Relaxed structures: P41212 Ti5Si4(100) on I41/amd YPO4(100)

1 cell of Ti5Si4(100) on 2 of YPO4(100), with [010] along [010]; the film is strained by +2.7% and −0.8% in the plane and −0.5% along its normal. The learned potential PET-MAD placed the film on the substrate, for up to three pairs of terminations. DFT then relaxed up to 6 Å on each side of the interface, with the rest of the substrate held and the rest of the film rigid, and the same atoms of each slab alone.

The interface (96 O, 24 P, 32 Si, 40 Ti and 24 Y atoms), relaxed in r2SCAN+rVV10:
216
Lattice="0 6.8611 0 -12.0437 0 0 0 0 48" pbc="T T F"
O -6.538 0 7.303
O -0.516 0 7.303
O -7.014 3.429 7.303
O -0.992 3.429 7.303
P -7.546 0 8.425
P -1.524 0 8.425
O -8.552 1.186 8.414
O -2.53 1.186 8.414
O -11.021 2.244 8.414
O -4.999 2.244 8.414
P -12.027 3.431 8.424
P -6.005 3.431 8.424
O -11.023 4.618 8.41
O -5.001 4.618 8.41
O -8.551 5.674 8.412
O -2.529 5.674 8.412
Y -10.633 0 8.545
Y -4.612 0 8.545
Y -8.941 3.431 8.547
Y -2.919 3.431 8.547
O -6.895 3.432 9.713
O -0.873 3.432 9.713
O -6.655 6.86 9.713
O -0.633 6.86 9.713
O -9.563 3.433 10.73
O -3.541 3.433 10.73
O -10.011 6.859 10.73
O -3.989 6.859 10.73
P -9.042 0 11.931
Y -6.04 0.001 11.927
P -3.02 0 11.931
Y -0.018 0.001 11.927
O -8.088 1.206 11.932
O -2.066 1.206 11.932
O -11.485 2.226 11.933
O -5.463 2.226 11.933
P -10.53 3.431 11.932
Y -7.51 3.432 11.926
P -4.508 3.431 11.932
Y -1.488 3.432 11.926
O -11.486 4.636 11.935
O -5.464 4.636 11.935
O -8.086 5.656 11.934
O -2.064 5.656 11.934
O -9.989 0 13.141
O -3.967 0 13.141
O -9.582 3.431 13.141
O -3.56 3.431 13.141
O -6.571 0 14.165
O -0.549 0 14.165
O -6.978 3.431 14.165
O -0.956 3.431 14.165
Y -10.538 0 15.368
P -7.527 0 15.368
Y -4.516 0 15.368
P -1.505 0 15.368
O -8.484 1.204 15.368
O -2.462 1.204 15.368
O -11.087 2.227 15.368
O -5.065 2.227 15.368
Y -9.033 3.431 15.368
P -6.022 3.431 15.368
Y -3.011 3.431 15.368
P 0 3.431 15.368
O -11.087 4.634 15.368
O -5.065 4.634 15.368
O -8.484 5.658 15.368
O -2.462 5.658 15.368
O -6.571 0 16.572
O -0.549 0 16.572
O -6.978 3.431 16.572
O -0.956 3.431 16.572
O -9.989 0 17.595
O -3.967 0 17.595
O -9.582 3.431 17.595
O -3.56 3.431 17.595
P -9.033 0 18.799
Y -6.022 0 18.799
P -3.011 0 18.799
Y 0 0 18.799
O -8.076 1.204 18.799
O -2.054 1.204 18.799
O -11.495 2.227 18.799
O -5.473 2.227 18.799
P -10.538 3.431 18.799
Y -7.527 3.431 18.799
P -4.516 3.431 18.799
Y -1.505 3.431 18.799
O -11.495 4.634 18.799
O -5.473 4.634 18.799
O -8.076 5.658 18.799
O -2.054 5.658 18.799
O -9.989 0 20.002
O -3.967 0 20.002
O -9.582 3.431 20.002
O -3.56 3.431 20.002
O -6.571 0 21.026
O -0.549 0 21.026
O -6.978 3.431 21.026
O -0.956 3.431 21.026
Y -10.534 0 22.245
P -7.523 0.001 22.244
P -1.499 0.001 22.238
O -8.493 1.198 22.225
O -2.469 1.198 22.24
O -11.09 2.233 22.242
O -5.051 2.212 22.208
Y -9.02 3.428 22.183
P -6.024 3.405 22.245
Y -3.012 3.423 22.242
P -0.014 3.433 22.242
O -11.092 4.636 22.242
O -8.475 5.652 22.245
Y -4.524 6.852 22.227
O -5.073 4.619 22.269
O -2.467 5.66 22.254
O -0.524 0.013 23.429
O -1.002 3.443 23.426
O -6.576 0.022 23.462
O -6.968 3.348 23.46
O -9.498 3.489 24.352
O -4.023 0.036 24.471
O -3.611 3.34 24.518
O -9.931 6.857 24.498
O -11.497 2.24 25.324
P -10.585 3.454 25.432
O -11.534 4.651 25.463
O -2.004 5.686 25.516
P -2.964 0.022 25.589
O -2.045 1.242 25.561
O -5.578 4.611 25.57
Y -12.019 0.052 25.67
Y -7.58 3.388 25.729
Y -1.506 3.445 25.723
P -4.54 3.49 25.726
O -8.033 5.614 25.727
P -9.021 6.795 25.737
O -8.057 1.145 25.827
Y -5.99 6.82 25.756
O -5.434 2.244 26.024
O -9.686 3.425 26.689
O -3.594 3.78 26.907
O -10.022 6.692 26.903
O -3.817 6.826 26.879
Si -0.247 1.941 28.31
Ti -3.616 5.318 28.463
Ti -9.989 3.157 28.606
Ti -4.794 1.602 28.788
Si -6.018 6.124 28.84
Ti -10.886 6.65 28.836
Si -7.37 2.888 29.287
Ti -0.897 4.162 29.475
Ti -8.317 5.362 29.697
Ti -2.01 0.849 29.84
Si -9.035 1.177 29.886
Si -3.331 3.334 29.99
Si -10.594 4.558 30.527
Si -4.347 6.615 30.53
Ti -6.732 0.764 30.814
Ti -11.372 1.972 30.774
Ti -5.719 4.237 30.856
Si -0.296 6.177 30.974
Si -1.573 2.874 31.592
Ti -8.731 3.179 31.816
Ti -9.896 6.628 31.842
Ti -3.879 1.797 31.914
Ti -2.714 5.269 31.924
Si -7.581 5.601 32.161
Si -6.298 2.209 32.796
Ti -0.789 0.832 32.872
Ti -11.728 4.176 32.898
Ti -5.329 6.464 33.015
Si -10.401 1.759 33.245
Si -4.583 3.889 33.217
Si -9.289 5.183 33.833
Si -3.101 0.484 33.893
Ti -2.329 3.037 34.066
Ti -7.953 0.742 34.171
Ti -6.885 4.256 34.212
Si -1.38 5.641 34.251
Si -0.086 2.167 34.906
Ti -4.962 1.848 35.196
Ti -9.819 3.204 35.228
Ti -3.776 5.228 35.179
Ti -10.97 6.592 35.214
Si -6.094 6.278 35.499
Si -7.393 2.795 36.125
Ti -1.946 0.827 36.229
Ti -0.88 4.179 36.182
Ti -8.348 5.402 36.289
Si -9.113 1.099 36.496
Si -3.292 3.232 36.584
Si -10.597 4.566 37.136
Si -4.406 6.722 37.171
Ti -11.358 1.986 37.355
Ti -5.707 4.271 37.472
Ti -6.811 0.771 37.552
Si -0.277 6.244 37.574
Si -1.571 2.789 38.22
Ti -8.728 3.145 38.41
Ti -2.741 5.221 38.428
Ti -9.918 6.664 38.489
Ti -3.88 1.824 38.648
Si -7.592 5.546 38.731
Ti -11.816 4.234 39.355
Si -6.339 2.267 39.526
Ti -0.709 0.789 39.565
Ti -5.4 6.48 39.7
Si -10.452 1.934 39.873
Si -4.558 4.042 39.937
Ti -8.095 0.569 40.382
Si -9.325 5.014 40.365
Si -3.015 0.338 40.55
Ti -2.282 3.033 40.629
Ti -6.942 4.367 40.799
Si -1.449 5.462 40.798

The strained slab of P41212 Ti5Si4(100) alone (32 Si and 40 Ti atoms), relaxed in r2SCAN+rVV10:
72
Lattice="0 6.8611 0 -12.0437 0 0 0 0 25.6" pbc="T T F"
Si -0.071 1.779 6.472
Ti -9.924 3.013 6.835
Ti -3.295 5.42 6.933
Si -5.747 6.029 7.12
Ti -10.914 6.445 7.129
Ti -4.777 1.583 7.27
Si -7.335 2.773 7.653
Ti -0.708 3.965 7.716
Ti -8.188 5.24 7.89
Si -8.961 0.981 8.028
Ti -1.898 0.822 8.073
Si -3.187 3.301 8.206
Si -10.457 4.409 8.797
Si -4.245 6.538 8.901
Ti -11.241 1.845 9.018
Ti -6.656 0.637 9.088
Ti -5.604 4.133 9.121
Si -0.219 6.039 9.239
Si -1.432 2.771 9.86
Ti -8.625 3.053 10.113
Ti -9.792 6.516 10.079
Ti -3.761 1.752 10.18
Ti -2.587 5.154 10.206
Si -7.483 5.481 10.416
Ti -0.678 0.72 11.135
Si -6.192 2.1 11.068
Ti -11.615 4.068 11.175
Ti -5.231 6.365 11.302
Si -10.297 1.639 11.503
Si -4.48 3.798 11.481
Si -9.184 5.079 12.094
Si -2.997 0.381 12.154
Ti -2.225 2.933 12.327
Ti -7.848 0.639 12.432
Ti -6.78 4.152 12.473
Si -1.275 5.538 12.512
Si -12.025 2.063 13.167
Ti -3.672 5.124 13.44
Ti -4.857 1.744 13.457
Ti -9.714 3.1 13.489
Ti -10.865 6.489 13.474
Si -5.989 6.174 13.76
Si -7.289 2.691 14.386
Ti -0.775 4.076 14.443
Ti -1.842 0.723 14.49
Ti -8.243 5.298 14.55
Si -9.009 0.995 14.757
Si -3.187 3.128 14.845
Si -10.492 4.463 15.397
Si -4.302 6.619 15.432
Ti -11.253 1.882 15.616
Ti -5.603 4.167 15.733
Ti -6.706 0.668 15.813
Si -0.173 6.141 15.835
Si -1.466 2.685 16.481
Ti -8.623 3.041 16.671
Ti -2.636 5.118 16.689
Ti -9.813 6.56 16.75
Ti -3.776 1.72 16.909
Si -7.488 5.442 16.992
Ti -11.711 4.13 17.616
Ti -0.605 0.685 17.826
Si -6.234 2.164 17.787
Ti -5.295 6.376 17.961
Si -10.347 1.831 18.134
Si -4.454 3.938 18.198
Ti -7.991 0.465 18.642
Si -9.221 4.91 18.626
Si -2.911 0.234 18.811
Ti -2.177 2.929 18.89
Ti -6.837 4.263 19.06
Si -1.344 5.358 19.059

The interface (96 O, 24 P, 32 Si, 40 Ti and 24 Y atoms), relaxed in r2SCAN+rVV10:
216
Lattice="0 6.8611 0 -12.0437 0 0 0 0 48" pbc="T T F"
O -6.538 0 7.273
O -0.516 0 7.273
O -7.014 3.429 7.273
O -0.992 3.429 7.273
P -7.546 0 8.395
P -1.524 0 8.395
O -8.552 1.186 8.384
O -2.53 1.186 8.384
O -11.021 2.244 8.383
O -4.999 2.244 8.383
P -12.027 3.431 8.394
P -6.005 3.431 8.394
O -11.023 4.618 8.38
O -5.001 4.618 8.38
O -8.551 5.674 8.381
O -2.529 5.674 8.381
Y -10.633 0 8.515
Y -4.612 0 8.515
Y -8.941 3.431 8.517
Y -2.919 3.431 8.517
O -6.895 3.432 9.683
O -0.873 3.432 9.683
O -6.655 6.86 9.682
O -0.633 6.86 9.682
O -9.563 3.433 10.7
O -3.541 3.433 10.7
O -10.011 6.859 10.7
O -3.989 6.859 10.7
P -9.042 0 11.901
Y -6.04 0.001 11.897
P -3.02 0 11.901
Y -0.018 0.001 11.897
O -8.088 1.206 11.902
O -2.066 1.206 11.902
O -11.485 2.226 11.902
O -5.463 2.226 11.902
P -10.53 3.431 11.902
Y -7.51 3.432 11.896
P -4.508 3.431 11.902
Y -1.488 3.432 11.896
O -11.486 4.636 11.905
O -5.464 4.636 11.905
O -8.086 5.656 11.904
O -2.064 5.656 11.904
O -9.989 0 13.111
O -3.967 0 13.111
O -9.582 3.431 13.111
O -3.56 3.431 13.111
O -6.571 0 14.135
O -0.549 0 14.135
O -6.978 3.431 14.135
O -0.956 3.431 14.135
Y -10.538 0 15.338
P -7.527 0 15.338
Y -4.516 0 15.338
P -1.505 0 15.338
O -8.484 1.204 15.338
O -2.462 1.204 15.338
O -11.087 2.227 15.338
O -5.065 2.227 15.338
Y -9.033 3.431 15.338
P -6.022 3.431 15.338
Y -3.011 3.431 15.338
P 0 3.431 15.338
O -11.087 4.634 15.338
O -5.065 4.634 15.338
O -8.484 5.658 15.338
O -2.462 5.658 15.338
O -6.571 0 16.542
O -0.549 0 16.542
O -6.978 3.431 16.542
O -0.956 3.431 16.542
O -9.989 0 17.565
O -3.967 0 17.565
O -9.582 3.431 17.565
O -3.56 3.431 17.565
P -9.033 0 18.769
Y -6.022 0 18.769
P -3.011 0 18.769
Y 0 0 18.769
O -8.076 1.204 18.769
O -2.054 1.204 18.769
O -11.495 2.227 18.769
O -5.473 2.227 18.769
P -10.538 3.431 18.769
Y -7.527 3.431 18.769
P -4.516 3.431 18.769
Y -1.505 3.431 18.769
O -11.495 4.634 18.769
O -5.473 4.634 18.769
O -8.076 5.658 18.769
O -2.054 5.658 18.769
O -9.989 0 19.972
O -3.967 0 19.972
O -9.582 3.431 19.972
O -3.56 3.431 19.972
O -6.571 0 20.996
O -0.549 0 20.996
O -6.978 3.431 20.996
O -0.956 3.431 20.996
Y -4.525 0.001 22.194
O -8.475 1.203 22.223
O -2.464 1.197 22.227
O -11.092 2.222 22.223
O -5.08 2.235 22.237
Y -9.015 3.431 22.185
Y -3.018 3.432 22.179
P -0.012 3.425 22.212
P -6.034 3.45 22.223
O -11.092 4.626 22.217
O -5.056 4.642 22.177
O -8.492 5.658 22.182
O -2.47 5.655 22.199
Y -10.543 6.855 22.187
P -7.521 6.853 22.212
P -1.5 6.852 22.212
O -0.999 3.422 23.398
O -6.984 3.505 23.431
O -6.563 6.821 23.42
O -0.536 6.829 23.412
O -9.522 3.454 24.394
O -3.585 3.51 24.405
O -9.947 6.804 24.402
O -3.987 6.796 24.454
O -11.55 2.197 25.425
O -2.01 1.135 25.545
O -7.999 1.262 25.496
O -5.563 2.258 25.475
P -10.599 3.404 25.478
O -11.555 4.601 25.455
P -8.966 0.082 25.562
P -4.557 3.406 25.587
Y -1.536 3.369 25.645
O -2.022 5.584 25.62
P -2.959 6.791 25.591
Y -5.977 0.061 25.714
Y -12.007 6.808 25.692
Y -7.586 3.477 25.814
O -5.455 4.646 25.8
O -8.04 5.73 25.752
O -9.958 0.276 26.735
O -3.605 3.184 26.774
O -9.754 3.368 26.762
O -3.837 6.846 26.868
Ti -3.516 1.772 28.351
Si -9.827 0.465 28.561
Ti -10.636 3.062 28.586
Ti -4.47 5.559 28.687
Si -11.623 5.654 28.677
Si -5.943 1.103 28.826
Si -1.01 2.115 29.064
Si -6.883 4.131 29.213
Ti -1.831 6.475 29.575
Si -2.789 3.82 29.72
Ti -9.278 5.171 29.723
Ti -8.291 1.85 29.883
Si -4.079 0.51 30.435
Ti -0.369 4.234 30.622
Ti -6.356 6.237 30.712
Ti -11.32 0.854 30.764
Ti -5.193 2.903 30.787
Si -10.114 3.243 31.061
Si -8.824 6.682 31.628
Ti -2.185 1.818 31.679
Ti -3.294 5.307 31.677
Ti -7.819 4.06 31.843
Si -7.07 1.468 32.089
Si -0.873 6.207 32.07
Si -11.823 2.807 32.658
Si -5.59 4.94 32.72
Ti -4.832 0.649 32.906
Ti -9.39 1.865 33.046
Ti -10.457 5.22 32.988
Si -3.856 3.263 33.092
Si -2.588 6.638 33.733
Ti -6.278 2.838 34.006
Ti -1.428 4.203 34.041
Ti -7.463 6.319 34.023
Ti -0.277 0.814 34.055
Si -8.596 3.888 34.326
Si -9.916 0.417 34.981
Ti -3.364 1.802 35.019
Ti -4.449 5.302 35.063
Ti -10.857 3.015 35.163
Si -11.612 5.574 35.345
Si -5.778 0.863 35.403
Si -1.065 2.149 36.002
Si -6.877 4.311 35.977
Ti -1.824 6.455 36.178
Ti -8.212 1.881 36.298
Si -2.77 3.859 36.406
Ti -9.303 5.228 36.352
Si -4.066 0.462 37.079
Ti -11.228 0.787 37.26
Ti -0.355 4.201 37.309
Ti -5.202 2.897 37.386
Ti -6.375 6.281 37.404
Si -10.072 3.179 37.625
Si -8.834 6.762 38.241
Ti -2.211 1.828 38.345
Ti -3.244 5.304 38.377
Ti -7.827 4.094 38.451
Si -0.834 6.278 38.583
Si -7.052 1.543 38.68
Si -11.814 2.655 39.284
Si -5.542 4.954 39.439
Ti -10.52 5.138 39.378
Ti -4.79 0.696 39.583
Ti -9.351 1.955 39.756
Si -3.928 3.173 39.853
Ti -1.339 4.402 40.227
Ti -7.492 6.34 40.343
Si -2.35 6.81 40.348
Ti -11.931 0.526 40.565
Ti -6.5 2.894 40.653
Si -8.697 4.145 40.947

The strained slab of P41212 Ti5Si4(100) alone (32 Si and 40 Ti atoms), relaxed in r2SCAN+rVV10:
72
Lattice="0 6.8611 0 -12.0437 0 0 0 0 25.6" pbc="T T F"
Ti -3.757 1.525 6.52
Si -10.29 0.381 6.56
Ti -11.179 2.821 6.71
Si -11.85 5.517 6.735
Si -6.128 0.842 6.957
Ti -4.915 5.264 6.955
Si -1.384 1.878 7.394
Si -7.241 3.918 7.449
Ti -2.173 6.28 7.628
Ti -9.542 5.045 7.742
Si -3.145 3.597 7.81
Ti -8.62 1.629 7.968
Si -4.388 0.324 8.59
Ti -0.678 4.066 8.691
Ti -6.698 6.068 8.849
Ti -11.6 0.648 8.918
Ti -5.528 2.703 8.933
Si -10.428 3.071 9.113
Si -9.14 6.481 9.745
Ti -2.521 1.637 9.847
Ti -3.626 5.103 9.772
Ti -8.153 3.869 9.974
Si -7.406 1.288 10.207
Si -1.213 6.009 10.174
Si -0.097 2.634 10.762
Si -5.921 4.76 10.852
Ti -5.16 0.471 11.039
Ti -9.733 1.684 11.138
Ti -10.794 5.034 11.093
Si -4.187 3.091 11.223
Si -2.917 6.454 11.845
Ti -6.608 2.654 12.118
Ti -7.793 6.135 12.135
Ti -0.607 0.63 12.167
Ti -1.758 4.018 12.153
Si -8.925 3.703 12.438
Si -10.246 0.233 13.094
Ti -3.693 1.617 13.131
Ti -4.779 5.118 13.175
Ti -11.187 2.831 13.275
Si -6.107 0.679 13.515
Si -11.942 5.39 13.458
Si -1.394 1.965 14.114
Si -7.206 4.126 14.09
Ti -2.153 6.271 14.291
Ti -8.541 1.696 14.411
Si -3.1 3.675 14.518
Ti -9.633 5.044 14.464
Si -4.395 0.278 15.191
Ti -11.558 0.603 15.372
Ti -0.685 4.017 15.421
Ti -5.532 2.713 15.498
Ti -6.704 6.097 15.517
Si -10.401 2.995 15.738
Si -9.164 6.577 16.353
Ti -2.541 1.644 16.458
Ti -3.574 5.12 16.489
Ti -8.156 3.91 16.563
Si -1.164 6.094 16.695
Si -7.381 1.358 16.792
Si -0.1 2.471 17.396
Ti -10.85 4.954 17.49
Si -5.872 4.77 17.551
Ti -5.12 0.512 17.696
Ti -9.681 1.771 17.869
Si -4.258 2.989 17.965
Ti -1.668 4.218 18.339
Ti -7.821 6.156 18.455
Si -2.68 6.625 18.46
Ti -0.216 0.342 18.677
Ti -6.83 2.71 18.765
Si -9.027 3.961 19.06

The interface (96 O, 24 P, 32 Si, 40 Ti and 24 Y atoms), relaxed in r2SCAN+rVV10:
216
Lattice="0 6.8611 0 -12.0437 0 0 0 0 48" pbc="T T F"
O -6.538 0 6.869
O -0.516 0 6.869
O -7.014 3.429 6.869
O -0.992 3.429 6.869
P -7.546 0 7.991
P -1.524 0 7.991
O -8.552 1.186 7.98
O -2.53 1.186 7.98
O -11.021 2.244 7.98
O -4.999 2.244 7.98
P -12.027 3.431 7.99
P -6.005 3.431 7.99
O -11.023 4.618 7.976
O -5.001 4.618 7.976
O -8.551 5.674 7.978
O -2.529 5.674 7.978
Y -10.633 0 8.111
Y -4.612 0 8.111
Y -8.941 3.431 8.113
Y -2.919 3.431 8.113
O -6.895 3.432 9.279
O -0.873 3.432 9.279
O -6.655 6.86 9.279
O -0.633 6.86 9.279
O -9.563 3.433 10.296
O -3.541 3.433 10.296
O -10.011 6.859 10.297
O -3.989 6.859 10.297
P -9.042 0 11.497
Y -6.04 0.001 11.493
P -3.02 0 11.497
Y -0.018 0.001 11.493
O -8.088 1.206 11.498
O -2.066 1.206 11.498
O -11.485 2.226 11.499
O -5.463 2.226 11.499
P -10.53 3.431 11.498
Y -7.51 3.432 11.493
P -4.508 3.431 11.498
Y -1.488 3.432 11.493
O -11.486 4.636 11.501
O -5.464 4.636 11.501
O -8.086 5.656 11.5
O -2.064 5.656 11.5
O -9.989 0 12.707
O -3.967 0 12.707
O -9.582 3.431 12.707
O -3.56 3.431 12.707
O -6.571 0 13.731
O -0.549 0 13.731
O -6.978 3.431 13.731
O -0.956 3.431 13.731
Y -10.538 0 14.934
P -7.527 0 14.934
Y -4.516 0 14.934
P -1.505 0 14.934
O -8.484 1.204 14.934
O -2.462 1.204 14.934
O -11.087 2.227 14.934
O -5.065 2.227 14.934
Y -9.033 3.431 14.934
P -6.022 3.431 14.934
Y -3.011 3.431 14.934
P 0 3.431 14.934
O -11.087 4.634 14.934
O -5.065 4.634 14.934
O -8.484 5.658 14.934
O -2.462 5.658 14.934
O -6.571 0 16.138
O -0.549 0 16.138
O -6.978 3.431 16.138
O -0.956 3.431 16.138
O -9.989 0 17.161
O -3.967 0 17.161
O -9.582 3.431 17.161
O -3.56 3.431 17.161
P -9.033 0 18.365
Y -6.022 0 18.365
P -3.011 0 18.365
Y 0 0 18.365
O -8.076 1.204 18.365
O -2.054 1.204 18.365
O -11.495 2.227 18.365
O -5.473 2.227 18.365
P -10.538 3.431 18.365
Y -7.527 3.431 18.365
P -4.516 3.431 18.365
Y -1.505 3.431 18.365
O -11.495 4.634 18.365
O -5.473 4.634 18.365
O -8.076 5.658 18.365
O -2.054 5.658 18.365
O -9.989 0 19.569
O -3.967 0 19.569
O -9.582 3.431 19.569
O -3.56 3.431 19.569
O -6.571 0 20.592
O -0.549 0 20.592
O -6.978 3.431 20.592
O -0.956 3.431 20.592
Y -10.531 0.005 21.753
P -1.525 0.002 21.771
O -8.475 1.214 21.8
O -2.481 1.208 21.79
O -11.079 2.244 21.84
O -5.089 2.224 21.835
Y -9.04 3.446 21.81
P -6.039 3.435 21.817
Y -3.033 3.433 21.846
P -0.009 3.445 21.808
O -11.085 4.644 21.789
O -5.071 4.631 21.802
O -8.489 5.654 21.752
O -2.481 5.659 21.783
P -7.529 6.856 21.802
Y -4.54 6.857 21.795
O -0.529 0.003 22.937
O -7 3.463 23.032
O -0.96 3.468 23.019
O -6.588 6.816 23.019
O -9.89 6.794 23.928
O -4.083 6.786 24.021
O -3.674 3.437 24.101
O -9.606 3.689 24.132
O -2.117 1.18 24.939
O -2.023 5.619 25.002
Y -12.028 0.072 25.058
O -7.99 1.286 25.07
P -3.002 6.795 25.145
P -8.997 0.121 25.171
O -11.487 2.354 25.203
Y -5.955 0.014 25.305
Y -1.591 3.391 25.289
Y -7.529 3.481 25.308
P -10.551 3.566 25.328
O -5.509 2.238 25.441
P -4.516 3.433 25.398
O -5.528 4.619 25.432
O -8.066 5.765 25.42
O -11.514 4.755 25.598
O -10.033 0.377 26.253
O -3.867 6.738 26.417
O -3.484 3.441 26.522
O -9.61 3.396 26.55
Si -1.085 0.584 27.614
Ti -10.893 1.744 27.678
Ti -11.996 5.137 27.964
Ti -2.038 2.765 28.538
Ti -9.42 3.876 28.747
Ti -3.168 6.559 28.732
Si -8.496 1.436 28.758
Si -10.097 6.518 29.048
Si -4.393 2.025 29.168
Si -11.695 3.087 29.644
Si -5.471 5.039 29.564
Ti -7.753 6.101 29.915
Ti -0.34 0.539 29.976
Si -1.471 4.811 30.01
Ti -6.849 2.759 30.128
Si -2.641 1.458 30.7
Ti -4.93 0.31 30.99
Ti -9.862 1.734 31.045
Ti -11.037 5.148 30.991
Ti -3.77 3.844 31.075
Si -8.695 4.156 31.259
Si -7.364 0.724 31.91
Ti -0.759 2.716 32.043
Ti -1.869 6.251 31.988
Ti -6.402 4.988 32.125
Si -11.466 0.265 32.413
Si -5.643 2.397 32.369
Si -10.369 3.731 32.957
Si -4.168 5.869 33.009
Ti -3.398 1.577 33.198
Ti -7.961 2.79 33.309
Ti -9.019 6.141 33.278
Si -2.445 4.182 33.372
Si -1.151 0.707 34.027
Ti -6.027 0.388 34.317
Ti -10.884 1.744 34.349
Ti -4.841 3.768 34.3
Ti -12.035 5.133 34.334
Si -7.159 4.818 34.62
Si -8.48 1.348 35.275
Ti -1.927 2.732 35.313
Ti -3.012 6.232 35.357
Ti -9.421 3.946 35.457
Si -10.186 6.499 35.638
Si -4.334 1.783 35.696
Si -11.663 3.112 36.28
Si -5.45 5.248 36.262
Ti -0.381 0.536 36.496
Ti -6.782 2.813 36.576
Si -1.337 4.796 36.709
Ti -7.874 6.156 36.65
Si -2.627 1.351 37.376
Ti -9.801 1.696 37.56
Ti -3.804 3.792 37.631
Ti -4.946 0.342 37.706
Ti -10.981 5.214 37.669
Si -8.657 4.097 37.903
Ti -0.831 2.815 38.511
Si -7.426 0.81 38.574
Ti -6.389 5.019 38.736
Ti -1.738 6.191 38.701
Si -5.645 2.465 38.945
Si -11.52 0.496 39.025
Si -10.354 3.55 39.515
Si -4.052 5.85 39.737
Ti -9.043 5.961 39.666
Ti -3.384 1.581 39.838
Ti -7.926 2.933 40.048
Si -2.55 4.011 40.063
Ti -5.971 0.394 40.614
Ti -5.055 3.765 40.921
Si -7.207 5.087 41.235

The strained slab of P41212 Ti5Si4(100) alone (32 Si and 40 Ti atoms), relaxed in r2SCAN+rVV10:
72
Lattice="0 6.8611 0 -12.0437 0 0 0 0 26.88" pbc="T T F"
Si -1.243 0.45 6.456
Ti -11.136 1.769 6.848
Ti 0 5.152 7.134
Si -8.631 1.555 7.733
Ti -1.938 2.595 7.683
Ti -9.457 3.974 7.896
Si -10.138 6.581 8.043
Ti -3.081 6.499 8.086
Si -4.362 2.013 8.231
Si -5.558 5.059 8.728
Si -11.7 3.109 8.809
Ti -0.425 0.547 9.014
Ti -7.811 6.211 9.024
Ti -6.908 2.751 9.233
Si -1.474 4.751 9.174
Si -2.683 1.49 9.864
Ti -4.988 0.357 10.102
Ti -9.882 1.758 10.144
Ti -11.039 5.217 10.069
Ti -3.833 3.865 10.194
Si -8.721 4.209 10.375
Si -7.422 0.769 11.032
Ti -1.913 6.277 11.105
Ti -0.805 2.754 11.178
Ti -6.462 5.033 11.266
Si -11.532 0.322 11.496
Si -5.701 2.443 11.487
Si -10.42 3.78 12.069
Si -4.221 5.912 12.124
Ti -3.452 1.619 12.325
Ti -8.02 2.836 12.427
Ti -9.077 6.182 12.394
Si -2.499 4.222 12.49
Si -1.205 0.748 13.144
Ti -6.08 0.429 13.434
Ti -4.895 3.809 13.417
Ti -10.938 1.785 13.466
Ti -0.045 5.173 13.452
Si -7.213 4.859 13.738
Si -8.534 1.388 14.393
Ti -1.981 2.773 14.43
Ti -3.066 6.273 14.474
Ti -9.474 3.986 14.574
Si -4.388 1.823 14.814
Si -10.24 6.539 14.755
Si -11.717 3.153 15.398
Si -5.504 5.288 15.38
Ti -0.435 0.576 15.614
Ti -6.836 2.853 15.693
Si -1.391 4.836 15.827
Ti -7.928 6.197 15.768
Si -2.681 1.392 16.494
Ti -9.855 1.737 16.677
Ti -3.858 3.833 16.748
Ti -5 0.383 16.824
Ti -11.035 5.255 16.787
Si -8.711 4.137 17.021
Ti -0.885 2.856 17.629
Si -7.48 0.851 17.692
Ti -1.792 6.231 17.818
Ti -6.442 5.059 17.853
Si -11.573 0.536 18.143
Si -5.699 2.506 18.063
Si -10.408 3.591 18.632
Ti -9.097 6.001 18.784
Si -4.106 5.891 18.855
Ti -3.438 1.621 18.956
Ti -7.98 2.974 19.165
Si -2.604 4.051 19.181
Ti -6.025 0.435 19.732
Ti -5.109 3.806 20.039
Si -7.261 5.128 20.353
